Relaxed surfaces of Al7O2N6Li (P-3m1)

Miller indices refer to the conventional cell with roughly a = 3.1 Å, c = 19.5 Å. A slab's termination, or an adsorbate's site, needn't be the most stable one. Unless it was free, the lattice is the bulk crystal's, which may come from another functional.

A (0001) slab (14 Al, 2 Li, 12 N and 4 O atoms), relaxed in r2SCAN:
32
Lattice="3.0768 0 0 0 5.3292 0 0 0 33.6416" pbc="T T F"
Li 0 0.1 7.44
N 1.538 4.493 8.514
N 0 1.725 8.659
Al 0 3.515 9.017
Al 1.538 0.914 9.201
N 0 3.558 11.045
N 1.538 0.882 11.139
Al 0 1.789 11.558
Al 1.538 4.426 11.557
N 0 1.783 13.541
N 1.538 4.433 13.54
Al 1.538 0.888 13.985
Al 0 3.552 14.014
O 1.538 0.888 15.893
O 0 3.552 15.901
Al 0 0.003 16.818
Al 1.538 2.661 16.824
O 0 1.776 17.749
O 1.538 4.441 17.741
Al 1.538 4.442 19.627
Al 0 1.777 19.656
N 1.538 0.882 20.1
N 0 3.561 20.101
Al 1.538 0.876 22.084
Al 0 3.567 22.084
N 0 1.783 22.503
N 1.538 4.436 22.597
Al 0 1.75 24.441
Al 1.538 4.479 24.624
N 1.538 0.94 24.983
N 0 3.501 25.127
Li 1.538 2.564 26.201

A (01-12) slab (28 Al, 4 Li, 24 N and 8 O atoms), relaxed in r2SCAN:
64
Lattice="3.0768 0 0 0 20.2939 0 0 0 24.1073" pbc="T T F"
Al 1.538 7.522 7.295
N 0 16.747 7.368
N 1.538 5.717 7.505
N 0 8.382 7.694
Al 1.538 17.495 7.934
O 1.538 19.365 7.867
Al 0 15.078 7.975
Li 1.538 10.343 8.215
Al 1.538 2.965 8.394
Al 0 5.505 8.435
Al 0 20.211 8.479
N 0 11.726 8.746
N 1.538 14.474 8.75
O 1.538 1.228 8.978
N 0 3.649 9.036
Al 1.538 12.582 9.302
Al 0 8.364 9.613
N 1.538 17.355 9.897
N 0 6.456 10.083
N 1.538 9.077 10.328
O 0 19.878 10.301
Al 1.538 15.473 10.399
Al 0 17.984 10.656
Al 1.538 0.72 10.845
Li 0 10.869 10.777
Al 0 3.689 10.902
Al 1.538 6.268 11.079
N 1.538 12.59 11.2
O 0 1.861 11.409
N 0 15.232 11.387
N 1.538 4.369 11.6
Al 0 13.336 11.905
Al 1.538 9.057 12.202
N 0 18.024 12.507
O 1.538 0.238 12.698
N 1.538 7.161 12.72
N 0 9.803 12.907
Al 0 16.125 13.029
Al 1.538 18.704 13.205
Al 0 1.379 13.262
Li 1.538 11.524 13.33
Al 1.538 4.409 13.451
Al 0 6.92 13.708
O 1.538 2.515 13.807
N 0 13.316 13.779
N 1.538 15.937 14.024
N 0 5.038 14.211
Al 1.538 14.029 14.494
Al 0 9.811 14.806
O 0 0.872 15.13
N 1.538 18.744 15.072
N 0 7.919 15.357
N 1.538 10.667 15.361
Al 1.538 2.182 15.628
Al 1.538 16.888 15.672
Al 0 19.428 15.713
Li 0 12.05 15.892
Al 1.538 7.315 16.133
O 0 3.028 16.24
Al 0 4.898 16.173
N 1.538 14.011 16.413
N 0 16.676 16.603
N 1.538 5.646 16.739
Al 0 14.871 16.812

A (11-23) slab (49 Al, 7 Li, 42 N and 14 O atoms), relaxed in r2SCAN with the first 41 atoms held:
112
Lattice="5.3292 0 0 2.6646 20.1182 0 0 0 24.288" pbc="T T F"
Al 3.553 16.314 10.228
N 4.441 10.683 10.481
Al 3.553 4.418 10.585
Al 6.217 11.204 10.604
N 1.776 4.872 10.692
O 3.553 18.16 10.663
Al 5.329 19.059 10.875
Al 1.776 6.796 11.146
N 6.217 13.128 11.058
O 7.106 19.959 11.087
Al 4.441 13.583 11.165
N 3.553 7.317 11.269
Al 4.441 1.687 11.522
N 0.888 2.134 11.628
Li 5.329 8.824 11.624
N 4.441 15.513 11.62
Al 6.217 15.961 11.725
N 1.776 10.331 11.979
Al 0.888 4.065 12.083
Al 3.553 10.851 12.102
N 4.441 4.519 12.19
O 6.217 17.807 12.16
Al 2.665 18.707 12.372
Al 4.441 6.444 12.643
N 3.553 12.776 12.555
O 4.441 19.606 12.584
Al 1.776 13.23 12.662
N 6.217 6.964 12.766
Al 1.776 1.334 13.019
N 3.553 1.781 13.125
Li 2.665 8.471 13.121
N 7.106 15.161 13.117
Al 3.553 15.608 13.223
N 4.441 9.978 13.476
Al 3.553 3.712 13.58
Al 6.217 10.498 13.599
N 1.776 4.166 13.687
O 3.553 17.454 13.658
Al 5.329 18.354 13.87
N 6.217 12.423 14.052
O 7.106 19.253 14.082
O 4.765 18.812 6.946
N 3.705 3.462 7.105
Li 3.752 9.271 7.08
Al 1.937 3.513 7.249
Al 3.787 17.488 7.379
N 7.374 17.58 7.404
N 4.565 10.94 7.529
N 1.683 5.326 7.638
Al 6.305 19.07 7.649
Al 3.638 5.328 7.666
Al 6.07 11.845 7.8
N 3.588 7.361 7.891
N 6.237 13.664 7.968
O 4.547 0.391 8.224
Al 1.832 7.078 8.212
Al 4.638 14.344 8.315
Al 4.45 2.279 8.368
N 4.54 16.199 8.509
N 0.915 2.789 8.578
Al 6.378 16.73 8.72
Li 5.564 9.601 8.859
N 1.806 10.936 8.996
Al 3.584 11.455 9
Al 0.82 4.616 9.169
N 4.484 5.251 9.282
O 6.187 18.413 9.419
N 3.586 13.412 9.461
Al 4.446 7.092 9.604
Al 7.126 13.897 9.595
Al 2.703 19.531 9.609
N 6.234 7.693 9.653
O 1.677 0.166 9.795
Al 1.81 1.933 10.002
N 3.584 2.496 10.064
N 7.136 15.766 10.074
Li 2.613 9.264 10.302
Al 1.809 6.044 14.161
Al 4.428 12.918 14.215
N 3.589 6.664 14.325
Li 5.341 8.07 14.527
Al 4.415 0.98 14.64
N 0.885 1.44 14.623
N 4.448 14.761 14.613
Al 6.233 15.268 14.755
O 6.115 17.045 14.821
N 1.777 9.441 14.924
Al 0.826 3.307 15
Al 3.488 10.164 15.039
N 4.482 3.887 15.08
Al 2.763 18.253 15.349
O 4.479 18.928 15.514
N 3.481 12.041 15.58
Al 4.493 5.664 15.724
N 0.962 6.2 15.837
Al 1.741 12.714 15.832
Li 2.72 7.761 15.904
N 7.189 14.544 16.118
Al 3.51 15.202 16.146
Al 1.905 1.358 16.167
N 3.678 1.385 16.26
Al 6.187 9.891 16.418
Al 5.528 17.688 16.43
N 4.392 9.566 16.549
Al 3.595 3.264 16.591
N 1.634 3.192 16.663
O 4.254 16.578 16.85
O 7.116 18.268 16.782
Al 1.821 5.039 16.971
Al 4.46 11.399 16.972
N 6.244 11.601 17.068
N 3.58 5.089 17.237

A (01-11) slab (56 Al, 8 Li, 48 N and 16 O atoms), relaxed in r2SCAN:
128
Lattice="6.1536 0 0 -1.5384 19.7621 0 0 0 24.6256" pbc="T T F"
N -0.01 2.07 6.985
N 3.067 2.09 6.971
Al 1.535 1.208 7.053
Al 4.599 1.208 7.052
Li 1.539 10.566 7.169
Al -0.112 13.699 7.7
Al 3.189 13.7 7.7
N 0.02 11.863 7.79
N 3.058 11.864 7.79
O 0.001 19.316 7.805
O 3.058 19.317 7.805
N 4.615 14.679 8.012
N 1.538 14.197 8.279
N -0.013 6.414 8.419
N 3.086 6.409 8.421
Al -0.013 8.174 8.469
Al 3.088 8.17 8.469
Al 4.615 11.271 8.599
Al -0.004 2.855 8.702
Al 3.072 2.877 8.691
Al 1.539 12.247 8.778
Al 4.604 19.116 8.815
N 1.538 9.057 8.94
N 4.614 9.184 8.916
Al 1.528 19.139 8.875
Al 1.534 5.732 9.133
Al 4.615 5.722 9.147
O 3.076 1.233 9.448
N 1.531 3.777 9.368
N 4.615 3.772 9.375
O 0.003 1.182 9.45
N 1.538 17.231 9.719
N 4.616 17.315 9.74
Al 1.538 15.311 9.819
Al 4.616 15.392 9.751
Li 0.197 10.451 10.221
Li 2.881 10.451 10.22
N 4.615 11.913 10.421
N 1.539 12.011 10.562
O 0.06 19.349 10.584
O 3.029 19.345 10.582
Al 0.011 17.593 10.722
Al 3.065 17.591 10.721
Al 1.538 8.349 10.833
N -0.024 14.801 10.815
N 3.101 14.803 10.816
Al 4.614 8.422 10.875
N 1.537 6.502 10.983
N 4.614 6.552 10.991
Al -0.001 0.699 11.14
Al 3.079 0.711 11.139
Al -0.052 12.854 11.15
Al 3.129 12.854 11.149
Al 1.536 3.6 11.26
Al 4.614 3.578 11.261
N 0.024 9.066 11.622
N 3.051 9.067 11.623
O 4.62 1.793 11.743
O 1.532 1.809 11.76
Al -0.001 6.121 11.952
Al 3.076 6.12 11.951
N 3.081 4.249 12.068
N -0.007 4.251 12.069
Li 4.614 10.752 12.242
Li 1.54 10.806 12.384
N 0.007 17.308 12.557
N 3.072 17.31 12.558
Al 0.001 15.438 12.674
Al 3.078 15.439 12.675
O 3.072 0.004 12.883
O -1.532 19.749 12.866
N -0.024 12.492 13.003
N 3.103 12.491 13.003
Al 1.539 17.98 13.364
Al 4.617 17.959 13.366
Al 1.539 1.097 13.486
Al 4.613 1.085 13.487
Al 0.052 8.704 13.476
Al 3.024 8.704 13.476
N 1.539 15.006 13.635
N 4.616 15.057 13.643
N 0.024 6.757 13.81
N 3.052 6.756 13.81
Al 1.539 13.137 13.751
Al 4.616 13.209 13.793
Al -0.011 3.966 13.904
Al 3.088 3.968 13.904
O -0.06 2.21 14.041
O 3.124 2.213 14.044
N 4.615 9.547 14.063
N 1.538 9.645 14.205
Li -0.197 11.107 14.405
Li 3.273 11.108 14.405
Al 4.615 6.247 14.807
N 1.538 4.244 14.885
N 4.616 4.328 14.907
Al 1.538 6.167 14.875
O 1.535 0.614 15.176
O 4.616 0.564 15.177
N 1.538 17.786 15.251
N 4.623 17.782 15.257
Al 1.538 15.836 15.478
Al 4.619 15.827 15.493
N 1.54 12.374 15.709
N 4.616 12.501 15.686
Al 1.549 2.443 15.811
Al 4.626 2.419 15.75
Al 4.615 9.311 15.847
Al 0.004 18.703 15.924
Al 3.082 18.681 15.934
Al 1.539 10.288 16.026
Al 0.013 13.385 16.157
Al 3.066 13.388 16.156
N 0.013 15.145 16.207
N 3.068 15.15 16.205
N 4.615 7.362 16.346
N 1.538 6.88 16.613
O -0.001 2.243 16.82
O 3.096 2.242 16.821
N -0.02 9.695 16.835
N 3.096 9.695 16.836
Al 0.112 7.859 16.925
Al 2.965 7.859 16.926
Li 4.614 10.992 17.456
Al 0.003 0.589 17.573
Al 3.093 0.588 17.573
N 0.01 19.488 17.64
N 3.086 19.469 17.655

A (01-13) slab (35 Al, 5 Li, 30 N and 10 O atoms), relaxed in r2SCAN with the first 32 atoms held:
80
Lattice="3.0768 0 0 -1.5384 21.1504 0 0 0 26.5228" pbc="T T F"
N 0 8.303 10.966
N 1.538 5.642 11.093
Li 1.538 10.072 11.204
N 1.538 14.502 11.314
N 0 11.841 11.441
N 1.538 17.442 12.032
O 0 19.959 11.964
Al 0 5.545 12.092
Al 1.538 12.672 12.061
Al 1.538 2.947 12.193
Al 0 0 12.437
Al 0 18.203 12.681
N 0 3.709 12.842
Al 0 8.479 12.813
Al 1.538 15.605 12.782
O 1.538 1.191 12.91
N 1.538 9.31 13.433
N 0 6.649 13.56
Li 0 11.079 13.67
N 0 15.509 13.781
N 1.538 12.848 13.908
O 1.538 20.966 14.431
Al 0 13.679 14.528
N 0 18.449 14.499
Al 1.538 6.552 14.559
Al 0 3.954 14.66
Al 1.538 1.007 14.904
Al 1.538 19.21 15.148
Al 0 16.612 15.249
N 1.538 4.716 15.309
Al 1.538 9.486 15.28
O 0 2.198 15.377
N 1.538 15.47 7.109
O 0 18.119 7.279
Al 1.538 0.905 7.644
Al 0 16.284 7.587
N 0 1.69 7.697
Al 1.538 13.905 7.94
Al 1.538 19.014 7.858
O 0 20.362 8.106
Al 0 6.322 8.16
N 1.538 7.183 8.473
N 0 4.566 8.645
Li 0 9.305 8.773
N 0 13.41 8.791
N 1.538 10.69 9.105
Al 0 2.632 9.274
N 0 16.4 9.55
Al 1.538 4.617 9.631
Al 0 11.617 9.562
O 1.538 18.939 9.651
Al 0 20.272 10.126
Al 1.538 17.164 10.212
N 1.538 2.817 10.283
Al 0 14.625 10.292
Al 1.538 7.483 10.384
O 0 0.154 10.528
N 0 10.481 15.781
Li 1.538 12.058 15.8
N 1.538 7.746 16.068
N 1.538 16.465 16.282
N 0 13.77 16.409
O 1.538 0.702 16.814
Al 1.538 14.628 16.972
N 1.538 19.398 17.021
Al 0 7.391 17.136
Al 0 2.137 17.195
Al 1.538 4.891 17.249
Al 0 20.218 17.547
Al 0 10.702 17.567
O 1.538 3.008 17.669
N 0 5.665 17.722
Al 1.538 17.618 17.816
N 0 8.749 18.533
N 1.538 11.184 18.481
Li 0 12.986 18.775
N 0 17.425 18.757
N 1.538 14.729 18.915
Al 1.538 9.417 19.068
Al 0 15.685 19.178

A (02-23) slab (56 Al, 8 Li, 48 N and 16 O atoms), relaxed in r2SCAN with the first 51 atoms held:
128
Lattice="3.0768 0 0 -1.5384 39.9708 0 0 0 25.3665" pbc="T T F"
N 0 11.82 10.633
Al 0 20.252 10.725
N 0 28.683 10.817
N 0 36.934 10.946
N 1.538 14.459 11.001
Al 1.538 23.193 11.031
Al 0 34.991 11.343
O 1.538 39.421 11.345
Al 0 8.263 11.359
Al 1.538 12.522 11.396
O 1.538 21.335 11.411
Al 0 25.765 11.413
Li 1.538 30.378 11.378
Al 1.538 37.562 11.724
N 0 6.326 11.755
N 0 23.821 11.81
N 0 32.072 11.939
Al 1.538 0.533 12.031
N 1.538 8.964 12.123
Al 0 3.474 12.337
N 1.538 17.215 12.252
N 1.538 34.711 12.306
Al 1.538 15.272 12.648
O 0 1.616 12.716
Al 1.538 6.046 12.718
Li 0 10.659 12.683
O 0 19.702 12.65
Al 0 28.514 12.665
Al 1.538 32.774 12.702
Al 0 17.843 13.03
N 1.538 4.102 13.115
N 0 26.577 13.06
N 1.538 12.353 13.244
Al 1.538 20.785 13.336
N 1.538 29.216 13.428
N 0 14.992 13.612
Al 0 23.726 13.642
N 1.538 37.467 13.557
Al 1.538 8.796 13.97
Al 0 13.055 14.007
O 0 21.868 14.021
Al 1.538 26.298 14.024
Li 0 30.911 13.989
Al 1.538 35.523 13.954
O 0 39.954 13.956
Al 0 38.095 14.335
N 1.538 6.859 14.365
N 1.538 24.354 14.42
N 1.538 32.605 14.549
Al 0 1.066 14.641
N 0 9.497 14.733
N 1.538 16.246 7.043
Al 1.538 14.553 7.571
Al 0 16.95 7.654
O 0 18.815 7.683
Al 0 27.268 7.7
N 0 25.452 7.798
N 1.538 28.097 8.156
N 1.538 11.242 8.253
N 0 13.923 8.315
Al 1.538 19.631 8.326
N 1.538 36.466 8.381
Al 0 22.689 8.463
Al 0 12.005 8.718
Al 1.538 25.197 8.72
Li 0 30.04 8.809
O 0 20.9 8.912
Al 1.538 34.769 8.893
O 0 39.06 8.945
Al 1.538 7.528 8.971
Al 0 37.18 8.99
N 1.538 5.711 9.104
N 1.538 23.304 9.176
N 1.538 31.384 9.425
N 0 8.329 9.476
N 0 16.683 9.618
N 0 34.116 9.629
Al 1.538 39.881 9.575
Al 1.538 2.992 9.776
Li 1.538 10.106 9.882
Al 0 5.49 10.041
Al 0 14.782 10.019
Al 0 32.197 10.046
O 1.538 19.168 10.127
Al 1.538 27.979 10.071
O 1.538 1.197 10.173
Al 1.538 17.277 10.403
N 1.538 26.038 10.426
N 0 3.595 10.489
N 0 17.747 14.884
N 0 35.252 14.94
Al 1.538 4.049 14.961
O 1.538 2.155 15.238
O 1.538 20.148 15.165
Al 0 6.545 15.342
Li 1.538 11.01 15.28
Al 0 15.881 15.313
Al 1.538 29.092 15.32
Al 0 33.31 15.296
Al 1.538 18.389 15.612
N 1.538 27.175 15.736
N 0 4.646 15.751
Al 0 21.416 15.794
N 0 29.907 15.94
N 0 12.932 15.951
N 1.538 15.596 16.232
N 0 37.99 16.191
Al 1.538 13.813 16.338
O 1.538 22.235 16.425
Al 1.538 24.111 16.377
O 0 0.428 16.455
Al 0 26.523 16.473
Al 0 9.339 16.639
Li 1.538 31.25 16.556
Al 0 36.096 16.647
Al 1.538 38.607 16.909
Al 1.538 1.696 17.04
N 0 24.827 16.986
N 0 7.44 17.05
N 1.538 10.207 17.212
N 0 33.191 17.209
Li 0 11.446 17.557
N 1.538 35.836 17.568
O 0 2.519 17.683
Al 0 4.386 17.706
Al 1.538 34.021 17.664
Al 1.538 6.797 17.797
N 1.538 5.102 18.313

A (01-13) slab (35 Al, 5 Li, 30 N and 10 O atoms), relaxed in r2SCAN with the first 35 atoms held:
80
Lattice="3.0768 0 0 -1.5384 21.1504 0 0 0 28.1095" pbc="T T F"
Al 0 3.954 11.344
Al 1.538 1.007 11.588
Al 1.538 19.21 11.832
Al 0 16.612 11.933
N 1.538 4.716 11.993
Al 1.538 9.486 11.964
O 0 2.198 12.061
N 0 10.317 12.584
N 1.538 7.656 12.711
Li 1.538 12.086 12.821
N 1.538 16.516 12.931
N 0 13.855 13.059
O 1.538 0.823 13.582
N 1.538 19.456 13.65
Al 0 7.559 13.71
Al 1.538 14.686 13.679
Al 1.538 4.962 13.811
Al 0 2.014 14.055
Al 0 20.217 14.299
Al 0 10.493 14.431
Al 1.538 17.619 14.4
O 1.538 3.205 14.528
N 0 5.723 14.459
N 1.538 11.324 15.051
N 0 8.663 15.178
Li 0 13.093 15.288
N 0 17.523 15.398
N 1.538 14.862 15.525
O 0 1.83 16.049
Al 0 15.693 16.146
N 0 20.463 16.117
Al 1.538 8.566 16.177
Al 0 5.969 16.278
Al 1.538 3.021 16.522
Al 0 0.074 16.766
Al 1.538 6.763 7.187
N 0 7.501 7.638
N 1.538 4.981 7.781
Al 1.538 3.209 8.847
Al 0 5.409 8.764
N 1.538 17.512 8.751
O 0 20.163 8.853
Al 0 18.331 9.216
Al 1.538 21.142 9.293
Al 0 8.353 9.446
O 1.538 1.342 9.462
N 0 3.657 9.586
Al 1.538 15.936 9.567
N 1.538 9.136 10.08
N 0 6.532 10.232
Li 0 11.234 10.367
N 0 15.437 10.414
N 1.538 12.704 10.716
Al 1.538 6.537 11.245
Al 0 13.615 11.174
N 0 18.458 11.184
O 1.538 21.027 11.159
O 0 4.19 16.902
N 1.538 6.736 16.932
Al 1.538 11.542 16.939
Al 0 18.662 16.864
N 0 12.478 17.387
Li 1.538 13.879 17.509
N 1.538 9.741 17.704
N 1.538 18.542 17.886
N 0 15.872 18.023
O 1.538 2.73 18.372
Al 0 9.229 18.542
Al 1.538 16.74 18.511
N 0 0.282 18.646
Al 0 4.085 18.768
Al 1.538 6.849 18.89
Al 1.538 1.13 19.227
O 1.538 5.006 19.234
N 0 7.662 19.37
Al 1.538 19.668 19.447
Li 0 15.237 19.966
N 0 19.387 20.374
N 1.538 16.677 20.478
Al 0 17.656 20.779

A (11-21) slab (49 Al, 7 Li, 42 N and 14 O atoms), relaxed in r2SCAN with the first 41 atoms held:
112
Lattice="5.3292 0 0 2.6646 19.642 0 0 0 24.6745" pbc="T T F"
N 3.553 13.567 10.415
Al 7.106 14.032 10.452
N 7.106 16.01 10.607
Al 3.553 16.468 10.643
O 3.553 18.359 10.792
O 4.441 0.56 10.937
Al 5.329 19.281 10.864
Al 4.441 2.451 11.085
N 0.888 2.909 11.121
Al 0.888 4.887 11.276
N 4.441 5.352 11.313
Al 4.441 7.323 11.468
N 6.217 7.856 11.51
Li 2.665 9.399 11.631
N 4.441 10.942 11.752
Al 6.217 11.476 11.794
N 6.217 13.447 11.949
Al 4.441 13.912 11.986
N 4.441 15.89 12.141
Al 6.217 16.348 12.177
O 6.217 18.239 12.325
Al 2.665 19.16 12.398
O 1.776 0.439 12.47
Al 1.776 2.33 12.619
N 3.553 2.788 12.655
Al 3.553 4.766 12.81
N 1.776 5.231 12.847
Al 1.776 7.202 13.002
N 3.553 7.736 13.043
Li 5.329 9.279 13.165
N 1.776 10.822 13.286
Al 3.553 11.355 13.328
N 3.553 13.326 13.483
Al 7.106 13.792 13.519
N 7.106 15.769 13.675
Al 3.553 16.227 13.711
O 3.553 18.118 13.859
Al 5.329 19.04 13.932
O 4.441 0.319 14.004
Al 4.441 2.21 14.152
N 0.888 2.668 14.188
Li 6.178 9.543 7.038
N 1.811 11.164 7.171
N 3.564 13.78 7.241
Al 3.378 11.941 7.371
Al 7.256 14.433 7.471
N 7.112 16.286 7.483
Al 3.441 16.856 7.74
O 3.782 18.619 7.876
O 4.209 0.747 8.013
N 0.879 3.117 8
Al 4.553 2.503 8.159
N 4.432 5.626 8.159
Al 5.329 19.478 8.222
Al 0.741 4.943 8.283
N 6.219 8.198 8.433
Al 4.632 7.405 8.57
Al 6.222 11.729 8.644
Li 2.555 9.7 8.738
N 4.44 11.254 8.684
N 6.233 13.733 8.815
Al 4.427 14.119 8.834
N 4.435 16.101 9.042
Al 6.221 16.517 9.072
O 6.229 18.408 9.382
Al 2.662 19.387 9.392
O 1.766 0.723 9.533
Al 1.77 2.623 9.529
N 3.553 3.054 9.557
Al 3.564 5.027 9.675
N 1.765 5.452 9.71
Al 1.759 7.446 9.875
N 3.543 7.964 9.928
Li 5.343 9.574 10.036
N 1.765 11.093 10.201
Al 3.546 11.627 10.283
Al 0.877 4.589 14.307
N 4.463 5.134 14.34
Al 4.475 7.064 14.561
N 6.258 7.629 14.65
Li 2.569 9.144 14.79
N 4.439 10.706 14.856
Al 6.217 11.261 14.903
N 6.219 13.228 15.07
Al 4.421 13.657 15.141
N 4.43 15.606 15.231
O 6.145 17.936 15.183
Al 6.205 16.099 15.263
O 1.738 0.309 15.443
Al 2.663 19.059 15.544
N 3.575 2.582 15.707
Al 1.774 2.219 15.808
Al 3.527 4.526 15.8
N 1.794 4.94 15.799
Li 5.556 9.141 16.092
Al 1.809 6.843 16.168
N 3.615 7.295 16.208
Al 3.327 11.241 16.235
N 1.753 10.439 16.273
Al 1.924 13.76 16.497
N 3.536 13.023 16.624
Al 3.444 16.226 16.625
Al 5.376 18.87 16.565
N 7.125 15.578 16.762
O 3.861 17.928 16.824
O 6.911 19.601 16.893
Al 4.557 2.711 17.26
N 1.008 2.664 17.396
Al 0.945 4.611 17.418
N 4.31 4.556 17.491
Al 4.51 6.434 17.524
N 0.943 6.481 17.782

A (11-25) slab (56 Al, 8 Li, 48 N and 16 O atoms), relaxed in r2SCAN with the first 52 atoms held:
128
Lattice="5.3292 0 0 2.6646 21.0382 0 0 0 26.7591" pbc="T T F"
N 6.217 7.11 11.138
N 4.441 15.735 11.22
O 7.106 20.211 11.326
Al 6.217 16.163 11.388
Al 3.553 3.775 11.481
N 1.776 4.209 11.651
Li 2.665 8.55 11.704
N 3.553 12.892 11.756
Al 1.776 13.326 11.927
Al 4.441 0.938 12.019
O 6.217 17.928 12.082
N 0.888 1.366 12.187
N 4.441 9.991 12.27
Al 1.776 6.049 12.374
Al 2.665 18.788 12.42
Al 6.217 10.489 12.465
N 3.553 6.547 12.57
N 7.106 15.172 12.652
Al 3.553 15.6 12.82
O 4.441 19.648 12.758
Al 0.888 3.212 12.913
N 4.441 3.647 13.083
Li 5.329 7.988 13.136
N 6.217 12.329 13.188
Al 4.441 12.764 13.359
Al 1.776 0.376 13.451
O 3.553 17.366 13.514
N 3.553 0.804 13.619
N 1.776 9.429 13.702
Al 4.441 5.487 13.806
Al 3.553 9.927 13.897
Al 5.329 18.226 13.852
N 0.888 5.985 14.002
N 4.441 14.61 14.084
O 7.106 19.086 14.189
Al 3.553 2.65 14.344
Al 6.217 15.038 14.252
N 1.776 3.084 14.515
Li 2.665 7.426 14.568
N 3.553 11.767 14.62
Al 1.776 12.201 14.791
O 6.217 16.803 14.946
Al 7.106 20.852 14.883
N 0.888 0.241 15.051
N 4.441 8.866 15.133
Al 1.776 4.924 15.238
Al 6.217 9.364 15.329
Al 2.665 17.663 15.283
N 3.553 5.422 15.433
N 7.106 14.048 15.516
O 4.441 18.523 15.621
Al 3.553 14.475 15.684
O 2.198 0.41 7.417
Al 2.097 2.076 7.821
N 3.636 2.963 7.882
N 1.743 12.474 8.115
Al 3.506 12.489 8.395
N 4.222 17.477 8.381
Al 5.68 20.463 8.533
Al 3.428 4.58 8.656
Al 5.923 17.299 8.694
O 4.652 0.111 8.807
N 1.841 5.386 8.778
Li 3.309 9.509 8.937
Al 7.079 14.159 9.021
N 3.645 14.276 8.962
Al 4.567 1.919 9.081
N 0.991 2.446 9.265
N 4.39 11.19 9.337
O 6.413 18.936 9.268
Al 3.535 16.178 9.436
Al 6.188 11.678 9.549
N 6.954 16.087 9.59
Al 2.014 6.947 9.672
N 3.565 7.827 9.82
Al 2.736 19.757 9.778
Al 0.919 4.294 9.931
O 4.544 20.648 10.017
N 4.467 4.782 10.174
N 6.162 13.409 10.423
Li 5.263 9.01 10.497
Al 1.827 1.455 10.599
Al 4.469 13.974 10.578
N 3.596 1.952 10.749
N 1.742 10.545 10.795
O 3.525 18.498 10.843
Al 4.451 6.601 10.874
Al 3.522 11.088 11.023
Al 5.252 19.231 11.075
Al 0.884 2.037 15.715
Li 5.398 6.853 15.786
N 4.469 2.585 15.946
N 6.218 11.159 16.126
Al 4.416 11.667 16.303
O 3.551 16.306 16.286
Al 4.427 20.286 16.433
N 1.801 8.127 16.505
Al 5.375 17.109 16.5
N 6.215 20.756 16.482
Al 4.485 4.354 16.671
Al 3.515 8.806 16.714
N 0.917 4.965 16.96
N 4.387 13.482 17.017
O 7.074 18.001 17.003
Al 3.493 1.535 17.094
Li 2.552 6.265 17.112
Al 6.158 13.963 17.184
N 1.802 2.058 17.263
N 3.488 10.576 17.548
O 6.058 15.786 17.509
Al 2.357 16.475 17.76
Al 1.735 11.227 17.875
Al 6.229 8.391 18.031
Al 7.231 20.474 17.988
N 3.681 20.404 18.108
Al 1.785 3.755 18.164
N 4.428 7.969 18.193
N 3.596 4.266 18.371
N 1.753 12.99 18.415
Al 3.281 13.87 18.453
Al 0.942 1.234 18.683
N 4.308 1.16 18.727
Li 4.618 6.002 18.746
Al 4.475 9.773 18.836
O 3.22 15.546 18.886
N 6.257 9.946 18.971
Al 4.488 2.948 19.301
N 0.916 2.93 19.595
